Relaxed structures: SbBSe

Biaxial strain was applied to SbBSe in the (0001) plane. Positive strain is tensile. Indices refer to the conventional cell of the ordered crystal (R-3m). The atoms and the rest of the lattice relaxed, so that the only stress is the imposed one.

SbBSe (R-3m), +1.5% biaxial strain in the (0001) plane, relaxed in r2SCAN+rVV10:
{"group": "R-3m", "cell": {"a": 3.531, "c": 32.536}, "sites": [["B", "6c", 0, 0, 0.3355], ["Sb", "6c", 0, 0, 0.0642], ["Se", "6c", 0, 0, 0.2141]]}

SbBSe (R-3m), +1.5% biaxial strain in the (0001) plane, relaxed in rVV10:
{"group": "R-3m", "cell": {"a": 3.578, "c": 32.898}, "sites": [["B", "6c", 0, 0, 0.3348], ["Sb", "6c", 0, 0, 0.0651], ["Se", "6c", 0, 0, 0.2125]]}

SbBSe (R-3m), +3% biaxial strain in the (0001) plane, relaxed in r2SCAN+rVV10:
{"group": "R-3m", "cell": {"a": 3.583, "c": 32.314}, "sites": [["B", "6c", 0, 0, 0.3357], ["Sb", "6c", 0, 0, 0.064], ["Se", "6c", 0, 0, 0.2145]]}

SbBSe (R-3m), +3% biaxial strain in the (0001) plane, relaxed in rVV10:
{"group": "R-3m", "cell": {"a": 3.631, "c": 32.678}, "sites": [["B", "6c", 0, 0, 0.335], ["Sb", "6c", 0, 0, 0.0651], ["Se", "6c", 0, 0, 0.2127]]}

SbBSe (R-3m), +4.5% biaxial strain in the (0001) plane, relaxed in r2SCAN+rVV10:
{"group": "R-3m", "cell": {"a": 3.635, "c": 32.075}, "sites": [["B", "6c", 0, 0, 0.3358], ["Sb", "6c", 0, 0, 0.0638], ["Se", "6c", 0, 0, 0.2148]]}

SbBSe (R-3m), +4.5% biaxial strain in the (0001) plane, relaxed in rVV10:
{"group": "R-3m", "cell": {"a": 3.684, "c": 32.432}, "sites": [["B", "6c", 0, 0, 0.335], ["Sb", "6c", 0, 0, 0.065], ["Se", "6c", 0, 0, 0.2129]]}

SbBSe (R-3m), +4.5% biaxial strain in the (0001) plane, other dimensions held, relaxed in r2SCAN+rVV10:
{"group": "R-3m", "cell": {"a": 3.635, "c": 32.74}, "sites": [["B", "6c", 0, 0, 0.3357], ["Sb", "6c", 0, 0, 0.0629], ["Se", "6c", 0, 0, 0.2166]]}

SbBSe (R-3m), +4.5% biaxial strain in the (0001) plane, other dimensions held, relaxed in rVV10:
{"group": "R-3m", "cell": {"a": 3.684, "c": 33.108}, "sites": [["B", "6c", 0, 0, 0.3349], ["Sb", "6c", 0, 0, 0.0643], ["Se", "6c", 0, 0, 0.2146]]}
